Relaxed structures: Pnnm InS(100) on Pm-3m SrTiO3(110)

1 cell of InS(100) on 2 of SrTiO3(110), with [001] along [001]; the film is strained by +3.1% and −1.3% in the plane and −2.3% along its normal. The learned potential PET-MAD placed the film on the substrate, for up to three pairs of terminations. DFT then relaxed up to 6 Å on each side of the interface, with the rest of the substrate held and the rest of the film rigid, and the same atoms of each slab alone.

The interface (20 In, 42 O, 20 S, 14 Sr and 14 Ti atoms), relaxed in r2SCAN+rVV10:
110
Lattice="3.902 0 0 0 11.0365 0 0 0 57.6" pbc="T T F"
O 1.954 4.438 7.131
O 1.954 9.956 7.131
O 0.002 2.602 8.036
O 0.002 8.12 8.036
Sr 0.001 0.075 8.213
Ti 1.952 3.034 8.159
Sr 0.001 5.593 8.213
Ti 1.952 8.552 8.159
O 1.952 1.203 9.449
O 1.952 6.721 9.449
O 1.95 3.964 9.71
O 1.95 9.482 9.71
Ti 1.953 0.065 10.937
O 0 5.502 10.944
Ti 1.953 5.583 10.937
O 0 11.02 10.944
Sr 0.001 2.793 10.983
Sr 0.001 8.312 10.983
O 1.951 1.38 12.329
O 1.951 4.139 12.329
O 1.951 6.898 12.329
O 1.951 9.657 12.329
Sr 0 0 13.709
O 0 2.759 13.709
Ti 1.951 2.759 13.709
Sr 0 5.518 13.709
O 0 8.277 13.709
Ti 1.951 8.277 13.709
O 1.951 1.38 15.089
O 1.951 4.139 15.089
O 1.951 6.898 15.089
O 1.951 9.657 15.089
O 0 0 16.468
Ti 1.951 0 16.468
Sr 0 2.759 16.468
O 0 5.518 16.468
Ti 1.951 5.518 16.468
Sr 0 8.277 16.468
O 1.951 1.38 17.848
O 1.951 4.139 17.848
O 1.951 6.898 17.848
O 1.951 9.657 17.848
Sr 0 0 19.227
O 0 2.759 19.227
Ti 1.951 2.759 19.227
Sr 0 5.518 19.227
O 0 8.277 19.227
Ti 1.951 8.277 19.227
O 1.95 4.131 20.564
O 1.961 6.914 20.576
O 1.956 9.711 20.594
O 1.956 1.423 20.7
Sr 3.896 2.765 21.94
O 0.006 5.488 21.872
Ti 1.937 5.553 21.929
O 0.011 0.045 22.031
Sr 3.876 8.294 22.046
Ti 1.904 10.991 22.017
O 2.016 4.117 23.34
O 1.927 6.82 23.297
O 1.936 9.551 23.271
O 1.985 1.273 23.633
Sr 3.867 5.562 24.385
Ti 1.941 2.727 24.703
O 3.861 8.174 24.711
O 0.094 2.986 24.761
Ti 1.897 8.452 24.828
Sr 3.837 0.081 25.243
O 1.893 9.805 25.925
O 2.217 1.978 26.416
S 1.821 6.115 26.46
In 3.771 5.638 28.037
In 3.035 2.881 28.124
S 3.652 8.147 28.502
S 1.139 2.126 29.635
In 1.7 8.454 30.013
S 1.596 5.922 30.599
In 1.494 0.021 30.951
In 3.551 5.552 32.195
S 3.445 0.524 32.545
S 3.51 8.043 32.795
In 3.507 2.942 33.214
In 1.558 8.457 34.404
S 1.555 2.567 34.849
S 1.552 5.956 34.96
In 1.552 0.065 35.402
In 3.501 5.585 36.596
S 3.505 0.441 37.037
S 3.508 8.087 37.149
In 3.507 2.942 37.598
In 1.558 8.457 38.788
S 1.555 2.567 39.233
S 1.552 5.956 39.343
In 1.552 0.065 39.785
In 3.501 5.585 40.98
S 3.505 0.441 41.421
S 3.508 8.087 41.533
In 3.507 2.942 41.981
In 1.558 8.457 43.171
S 1.555 2.567 43.616
S 1.552 5.956 43.727
In 1.554 0.085 44.09
In 3.501 5.438 45.313
S 3.507 0.383 45.727
S 3.511 7.793 46.305
In 3.51 2.855 46.504
In 1.562 9.144 47.324
S 1.559 2.654 48.085
In 1.558 0.349 49.166
S 3.511 -0.001 50.521

The strained slab of Pnnm InS(100) alone (20 In and 20 S atoms), relaxed in r2SCAN+rVV10:
40
Lattice="3.902 0 0 0 11.0365 0 0 0 38.4" pbc="T T F"
S 1.54 5.634 6.818
In 3.491 5.906 8.185
S 3.491 8.214 9.305
In 3.488 3.668 10.024
In 1.54 8.429 10.86
S 1.537 2.317 11.023
S 1.539 5.976 11.671
In 1.538 11.018 12.046
In 3.49 5.64 13.287
S 3.489 0.508 13.638
S 3.489 8.121 13.832
In 3.488 2.978 14.244
In 1.539 8.493 15.433
S 1.535 2.602 15.878
S 1.533 5.992 15.989
In 1.532 0.101 16.431
In 3.481 5.62 17.625
S 3.485 0.477 18.067
S 3.488 8.123 18.178
In 3.488 2.978 18.627
In 1.539 8.493 19.817
S 1.535 2.602 20.262
S 1.533 5.992 20.373
In 1.532 0.101 20.815
In 3.481 5.62 22.009
S 3.485 0.477 22.45
S 3.488 8.123 22.562
In 3.488 2.978 23.011
In 1.539 8.493 24.201
S 1.535 2.602 24.645
S 1.533 5.992 24.756
In 1.535 0.12 25.12
In 3.482 5.474 26.342
S 3.487 0.419 26.756
S 3.492 7.829 27.334
In 3.491 2.891 27.533
In 1.542 9.18 28.353
S 1.539 2.69 29.115
In 1.539 0.385 30.195
S 3.491 0.035 31.55
